Relaxed structures: MgCdSe2

In MgCdSe2, one Se atom in 16 was replaced by S, Br or Sb. All runs used one cell of 32 atoms, in which the atoms and the lattice relaxed.

MgCdSe2 (P-4m2), relaxed in GAM (VASP):
{"group": "P-4m2", "cell": {"a": 4.372, "c": 6.155}, "sites": [["Cd", "1c", 0.5, 0.5, 0.5], ["Mg", "1a", 0, 0, 0], ["Se", "2g", 0, 0.5, 0.2346]]}

MgCdSe2 (P-4m2), relaxed in r2SCAN+D4 (our DFT code):
{"group": "P-4m2", "cell": {"a": 4.265, "c": 5.987}, "sites": [["Cd", "1c", 0.5, 0.5, 0.5], ["Mg", "1a", 0, 0, 0], ["Se", "2g", 0, 0.5, 0.2386]]}

S substituting for Se in MgCdSe2 (P-4m2), 1 in 16, relaxed in r2SCAN (our DFT code):
{"group": "Fmm2", "cell": {"a": 17.065, "b": 17.072, "c": 11.988}, "sites": [["Cd", "8c", 0, 0.1213, 0.121], ["Cd", "8c", 0, 0.1257, 0.6248], ["Cd", "16e", 0.2494, 0.1246, 0.6256], ["Mg", "8d", 0.1201, 0, 0.8796], ["Mg", "8d", 0.1257, 0, 0.3751], ["Mg", "16e", 0.1249, 0.2497, 0.3743], ["S", "4a", 0, 0, 0.9943], ["Se", "4a", 0, 0, 0.4943], ["Se", "8b", 0.25, 0.25, 0.4946], ["Se", "8c", 0, 0.2488, 0.9944], ["Se", "8d", 0.2484, 0, 0.9939], ["Se", "16e", 0.1242, 0.1245, 0.2543], ["Se", "16e", 0.1244, 0.1242, 0.757]]}

S substituting for Se in MgCdSe2 (P-4m2), 1 in 16, relaxed in PBEsol (our DFT code):
{"group": "Fmm2", "cell": {"a": 16.997, "b": 16.997, "c": 11.902}, "sites": [["Cd", "8c", 0, 0.1212, 0.1209], ["Cd", "8c", 0, 0.1257, 0.6248], ["Cd", "16e", 0.2494, 0.1245, 0.6256], ["Mg", "8d", 0.1199, 0, 0.8799], ["Mg", "8d", 0.1257, 0, 0.3751], ["Mg", "16e", 0.1249, 0.2497, 0.3742], ["S", "4a", 0, 0, 0.9958], ["Se", "4a", 0, 0, 0.4955], ["Se", "8b", 0.25, 0.25, 0.4958], ["Se", "8c", 0, 0.2488, 0.9954], ["Se", "8d", 0.2484, 0, 0.9948], ["Se", "16e", 0.1242, 0.1244, 0.253], ["Se", "16e", 0.1244, 0.1241, 0.7559]]}

S substituting for Se in MgCdSe2 (P-4m2), 1 in 16, relaxed in GAM (VASP):
{"group": "Fmm2", "cell": {"a": 17.421, "b": 17.434, "c": 12.266}, "sites": [["Cd", "8c", 0, 0.1215, 0.1209], ["Cd", "8c", 0, 0.1257, 0.6249], ["Cd", "16e", 0.2493, 0.1243, 0.6255], ["Mg", "8d", 0.1188, 0, 0.8805], ["Mg", "8d", 0.1258, 0, 0.3749], ["Mg", "16e", 0.1249, 0.2499, 0.3742], ["S", "4a", 0, 0, 0.9922], ["Se", "4a", 0, 0, 0.4921], ["Se", "8b", 0.25, 0.25, 0.4925], ["Se", "8c", 0, 0.2488, 0.9921], ["Se", "8d", 0.2481, 0, 0.9916], ["Se", "16e", 0.1243, 0.1244, 0.2562], ["Se", "16e", 0.1243, 0.1241, 0.7592]]}

S substituting for Se in MgCdSe2 (P-4m2), 1 in 16, relaxed in r2SCAN+D4 (our DFT code):
{"group": "Fmm2", "cell": {"a": 17.007, "b": 17.014, "c": 11.94}, "sites": [["Cd", "8c", 0, 0.1212, 0.1209], ["Cd", "8c", 0, 0.1257, 0.6248], ["Cd", "16e", 0.2494, 0.1246, 0.6257], ["Mg", "8d", 0.1201, 0, 0.8796], ["Mg", "8d", 0.1257, 0, 0.3751], ["Mg", "16e", 0.1249, 0.2497, 0.3743], ["S", "4a", 0, 0, 0.9942], ["Se", "4a", 0, 0, 0.4942], ["Se", "8b", 0.25, 0.25, 0.4945], ["Se", "8c", 0, 0.2488, 0.9943], ["Se", "8d", 0.2484, 0, 0.9937], ["Se", "16e", 0.1242, 0.1245, 0.2544], ["Se", "16e", 0.1244, 0.1242, 0.7571]]}

S substituting for Se in MgCdSe2 (P-4m2), 1 in 16, relaxed in HSE06 (our DFT code):
{"group": "Fmm2", "cell": {"a": 17.087, "b": 17.094, "c": 12.007}, "sites": [["Cd", "8c", 0, 0.1213, 0.121], ["Cd", "8c", 0, 0.1256, 0.6248], ["Cd", "16e", 0.2494, 0.1245, 0.6256], ["Mg", "8d", 0.12, 0, 0.8797], ["Mg", "8d", 0.1257, 0, 0.3751], ["Mg", "16e", 0.1249, 0.2497, 0.3743], ["S", "4a", 0, 0, 0.9946], ["Se", "4a", 0, 0, 0.4945], ["Se", "8b", 0.25, 0.25, 0.4948], ["Se", "8c", 0, 0.2488, 0.9945], ["Se", "8d", 0.2484, 0, 0.994], ["Se", "16e", 0.1242, 0.1245, 0.2541], ["Se", "16e", 0.1244, 0.1242, 0.7568]]}

S substituting for Se in MgCdSe2 (P-4m2), 1 in 16, relaxed in LDA (CP2K):
{"group": "Fmm2", "cell": {"a": 16.936, "b": 16.937, "c": 11.822}, "sites": [["Cd", "8d", 0.1213, 0, 0.6294], ["Cd", "8d", 0.1258, 0, 0.1247], ["Cd", "16e", 0.1244, 0.2495, 0.1244], ["Mg", "8c", 0, 0.1203, 0.8705], ["Mg", "8c", 0, 0.1252, 0.375], ["Mg", "16e", 0.2495, 0.1249, 0.3756], ["S", "4a", 0, 0, 0.754], ["Se", "4a", 0, 0, 0.2534], ["Se", "8b", 0.25, 0.25, 0.2536], ["Se", "8c", 0, 0.2487, 0.7549], ["Se", "8d", 0.2489, 0, 0.754], ["Se", "16e", 0.1243, 0.1246, 0.9945], ["Se", "16e", 0.1244, 0.1241, 0.4976]]}

Br substituting for Se in MgCdSe2 (P-4m2), 1 in 16, relaxed in r2SCAN (our DFT code):
{"group": "Fmm2", "cell": {"a": 17.179, "b": 17.261, "c": 12.103}, "sites": [["Br", "4a", 0, 0, 0.7597], ["Cd", "8d", 0.1247, 0, 0.1276], ["Cd", "8d", 0.1411, 0, 0.6084], ["Cd", "16e", 0.1255, 0.2485, 0.1257], ["Mg", "8c", 0, 0.1254, 0.3734], ["Mg", "8c", 0, 0.1305, 0.8823], ["Mg", "16e", 0.2497, 0.1267, 0.8751], ["Se", "4a", 0, 0, 0.2576], ["Se", "8b", 0.25, 0.25, 0.2557], ["Se", "8c", 0, 0.2494, 0.7557], ["Se", "8d", 0.2493, 0, 0.2603], ["Se", "16e", 0.1247, 0.1281, 0.4929], ["Se", "16e", 0.1254, 0.1238, 0.9953]]}

Br substituting for Se in MgCdSe2 (P-4m2), 1 in 16, relaxed in PBEsol (our DFT code):
{"group": "Fmm2", "cell": {"a": 17.111, "b": 17.191, "c": 12.006}, "sites": [["Br", "4a", 0, 0, 0.757], ["Cd", "8d", 0.1248, 0, 0.1276], ["Cd", "8d", 0.1407, 0, 0.6091], ["Cd", "16e", 0.1254, 0.2484, 0.1257], ["Mg", "8c", 0, 0.1253, 0.3733], ["Mg", "8c", 0, 0.1302, 0.8819], ["Mg", "16e", 0.2498, 0.1268, 0.8752], ["Se", "4a", 0, 0, 0.2562], ["Se", "8b", 0.25, 0.25, 0.2544], ["Se", "8c", 0, 0.2495, 0.7545], ["Se", "8d", 0.2492, 0, 0.2593], ["Se", "16e", 0.1246, 0.128, 0.4944], ["Se", "16e", 0.1255, 0.1237, 0.9964]]}

Br substituting for Se in MgCdSe2 (P-4m2), 1 in 16, relaxed in GAM (VASP):
{"group": "Fmm2", "cell": {"a": 17.575, "b": 17.616, "c": 12.426}, "sites": [["Br", "4a", 0, 0, 0.7658], ["Cd", "8d", 0.124, 0, 0.1268], ["Cd", "8d", 0.1395, 0, 0.6098], ["Cd", "16e", 0.1256, 0.2495, 0.1261], ["Mg", "8c", 0, 0.125, 0.3738], ["Mg", "8c", 0, 0.1322, 0.8843], ["Mg", "16e", 0.2493, 0.1264, 0.8741], ["Se", "4a", 0, 0, 0.2593], ["Se", "8b", 0.25, 0.25, 0.2578], ["Se", "8c", 0, 0.2498, 0.758], ["Se", "8d", 0.2493, 0, 0.2605], ["Se", "16e", 0.1251, 0.1274, 0.49], ["Se", "16e", 0.1254, 0.1245, 0.9931]]}

Br substituting for Se in MgCdSe2 (P-4m2), 1 in 16, relaxed in r2SCAN+D4 (our DFT code):
{"group": "Fmm2", "cell": {"a": 17.117, "b": 17.204, "c": 12.052}, "sites": [["Br", "4a", 0, 0, 0.7591], ["Cd", "8d", 0.1248, 0, 0.1278], ["Cd", "8d", 0.1407, 0, 0.6089], ["Cd", "16e", 0.1255, 0.2484, 0.1256], ["Mg", "8c", 0, 0.1254, 0.3733], ["Mg", "8c", 0, 0.1303, 0.882], ["Mg", "16e", 0.2498, 0.1267, 0.8751], ["Se", "4a", 0, 0, 0.2577], ["Se", "8b", 0.25, 0.25, 0.2558], ["Se", "8c", 0, 0.2493, 0.7557], ["Se", "8d", 0.2494, 0, 0.2606], ["Se", "16e", 0.1246, 0.1282, 0.493], ["Se", "16e", 0.1254, 0.1236, 0.9951]]}

Br substituting for Se in MgCdSe2 (P-4m2), 1 in 16, relaxed in HSE06 (our DFT code):
{"group": "Fmm2", "cell": {"a": 17.232, "b": 17.3, "c": 12.13}, "sites": [["Br", "4a", 0, 0, 0.7601], ["Cd", "8d", 0.1243, 0, 0.1271], ["Cd", "8d", 0.1412, 0, 0.6087], ["Cd", "16e", 0.1252, 0.2488, 0.1258], ["Mg", "8c", 0, 0.1251, 0.3737], ["Mg", "8c", 0, 0.131, 0.8829], ["Mg", "16e", 0.2497, 0.1267, 0.8747], ["Se", "4a", 0, 0, 0.2571], ["Se", "8b", 0.25, 0.25, 0.2551], ["Se", "8c", 0, 0.2496, 0.7556], ["Se", "8d", 0.2492, 0, 0.2592], ["Se", "16e", 0.1248, 0.1275, 0.4936], ["Se", "16e", 0.1255, 0.124, 0.9955]]}

Br substituting for Se in MgCdSe2 (P-4m2), 1 in 16, relaxed in LDA (CP2K):
{"group": "Fmm2", "cell": {"a": 17.065, "b": 17.15, "c": 11.899}, "sites": [["Br", "4a", 0, 0, 0.7555], ["Cd", "8d", 0.1245, 0, 0.1272], ["Cd", "8d", 0.1387, 0, 0.6109], ["Cd", "16e", 0.1256, 0.2482, 0.1254], ["Mg", "8c", 0, 0.1248, 0.3742], ["Mg", "8c", 0, 0.1318, 0.882], ["Mg", "16e", 0.2499, 0.1266, 0.3748], ["Se", "4a", 0, 0, 0.2557], ["Se", "8b", 0.25, 0.25, 0.254], ["Se", "8c", 0, 0.2495, 0.2535], ["Se", "8d", 0.2489, 0, 0.2583], ["Se", "16e", 0.1246, 0.1278, 0.4954], ["Se", "16e", 0.1256, 0.1237, 0.9965]]}

Sb substituting for Se in MgCdSe2 (P-4m2), 1 in 16, spin-polarized, relaxed in r2SCAN (our DFT code):
{"group": "Fmm2", "cell": {"a": 17.321, "b": 17.333, "c": 11.913}, "sites": [["Cd", "8d", 0.1207, 0, 0.1196], ["Cd", "8d", 0.1355, 0, 0.6301], ["Cd", "16e", 0.1261, 0.2494, 0.1248], ["Mg", "8c", 0, 0.121, 0.3798], ["Mg", "8c", 0, 0.139, 0.8733], ["Mg", "16e", 0.249, 0.1253, 0.3747], ["Sb", "4a", 0, 0, 0.7544], ["Se", "4a", 0, 0, 0.2557], ["Se", "8b", 0.25, 0.25, 0.2561], ["Se", "8c", 0, 0.2404, 0.252], ["Se", "8d", 0.2411, 0, 0.2577], ["Se", "16e", 0.1251, 0.1259, 0.9917], ["Se", "16e", 0.1259, 0.1249, 0.4969]]}

Sb substituting for Se in MgCdSe2 (P-4m2), 1 in 16, spin-polarized, relaxed in PBEsol (our DFT code):
{"group": "Fmm2", "cell": {"a": 17.114, "b": 17.16, "c": 11.988}, "sites": [["Cd", "8d", 0.1236, 0, 0.1236], ["Cd", "8d", 0.1273, 0, 0.6216], ["Cd", "16e", 0.1262, 0.2487, 0.6254], ["Mg", "8c", 0, 0.1231, 0.3756], ["Mg", "8c", 0, 0.1364, 0.8831], ["Mg", "16e", 0.2494, 0.1246, 0.8729], ["Sb", "4a", 0, 0, 0.7599], ["Se", "4a", 0, 0, 0.2539], ["Se", "8b", 0.25, 0.25, 0.2552], ["Se", "8c", 0, 0.2457, 0.2518], ["Se", "8d", 0.248, 0, 0.2529], ["Se", "16e", 0.1261, 0.1259, 0.4934], ["Se", "16e", 0.1267, 0.1261, 0.9979]]}

Sb substituting for Se in MgCdSe2 (P-4m2), 1 in 16, spin-polarized, relaxed in GAM (VASP):
{"group": "Fmm2", "cell": {"a": 17.672, "b": 17.706, "c": 12.252}, "sites": [["Cd", "8d", 0.122, 0, 0.1218], ["Cd", "8d", 0.1332, 0, 0.6285], ["Cd", "16e", 0.1262, 0.2496, 0.1246], ["Mg", "8c", 0, 0.1218, 0.3775], ["Mg", "8c", 0, 0.1382, 0.875], ["Mg", "16e", 0.2491, 0.1253, 0.3746], ["Sb", "4a", 0, 0, 0.7583], ["Se", "4a", 0, 0, 0.2576], ["Se", "8b", 0.25, 0.25, 0.2582], ["Se", "8c", 0, 0.2422, 0.2546], ["Se", "8d", 0.2433, 0, 0.2594], ["Se", "16e", 0.1255, 0.1257, 0.9909], ["Se", "16e", 0.1256, 0.1254, 0.4934]]}

Sb substituting for Se in MgCdSe2 (P-4m2), 1 in 16, spin-polarized, relaxed in r2SCAN+D4 (our DFT code):
{"group": "Fmm2", "cell": {"a": 17.268, "b": 17.278, "c": 11.856}, "sites": [["Cd", "8d", 0.1205, 0, 0.1193], ["Cd", "8d", 0.1355, 0, 0.6304], ["Cd", "16e", 0.1261, 0.2493, 0.1248], ["Mg", "8c", 0, 0.1209, 0.3801], ["Mg", "8c", 0, 0.1392, 0.873], ["Mg", "16e", 0.2489, 0.1253, 0.3747], ["Sb", "4a", 0, 0, 0.7546], ["Se", "4a", 0, 0, 0.2559], ["Se", "8b", 0.25, 0.25, 0.2563], ["Se", "8c", 0, 0.2401, 0.252], ["Se", "8d", 0.2407, 0, 0.2579], ["Se", "16e", 0.1251, 0.1259, 0.9914], ["Se", "16e", 0.1259, 0.1249, 0.497]]}

Sb substituting for Se in MgCdSe2 (P-4m2), 1 in 16, spin-polarized, relaxed in HSE06 (our DFT code):
{"group": "Fmm2", "cell": {"a": 17.345, "b": 17.355, "c": 11.936}, "sites": [["Cd", "8d", 0.1208, 0, 0.1198], ["Cd", "8d", 0.1361, 0, 0.6298], ["Cd", "16e", 0.1261, 0.2493, 0.1248], ["Mg", "8c", 0, 0.121, 0.3797], ["Mg", "8c", 0, 0.1392, 0.8732], ["Mg", "16e", 0.2489, 0.1255, 0.3748], ["Sb", "4a", 0, 0, 0.7542], ["Se", "4a", 0, 0, 0.2554], ["Se", "8b", 0.25, 0.25, 0.2559], ["Se", "8c", 0, 0.2404, 0.2518], ["Se", "8d", 0.241, 0, 0.2579], ["Se", "16e", 0.1251, 0.1259, 0.9918], ["Se", "16e", 0.1259, 0.1249, 0.4972]]}

Sb substituting for Se in MgCdSe2 (P-4m2), 1 in 16, spin-polarized, relaxed in LDA (CP2K):
{"group": "Fmm2", "cell": {"a": 17.055, "b": 17.104, "c": 11.895}, "sites": [["Cd", "8d", 0.1235, 0, 0.1231], ["Cd", "8d", 0.1276, 0, 0.6224], ["Cd", "16e", 0.1261, 0.2489, 0.6254], ["Mg", "8c", 0, 0.123, 0.3755], ["Mg", "8c", 0, 0.1359, 0.8817], ["Mg", "16e", 0.2499, 0.1248, 0.8732], ["Sb", "4a", 0, 0, 0.7592], ["Se", "4a", 0, 0, 0.2532], ["Se", "8b", 0.25, 0.25, 0.2546], ["Se", "8c", 0, 0.2454, 0.2514], ["Se", "8d", 0.2476, 0, 0.2527], ["Se", "16e", 0.1258, 0.1257, 0.4947], ["Se", "16e", 0.1266, 0.1261, 0.9979]]}
